Relaxed crystal structures

CrZrN2 (Pnma), relaxed in r2SCAN:
{"group": "Pnma", "cell": {"a": 5.297, "b": 3.062, "c": 10.302}, "sites": [["Zr", "4c", 0.1024, 0.25, 0.1445], ["Cr", "4c", 0.4166, 0.25, 0.8946], ["N", "4c", 0.1501, 0.25, 0.7582], ["N", "4c", 0.2564, 0.25, 0.4984]]}
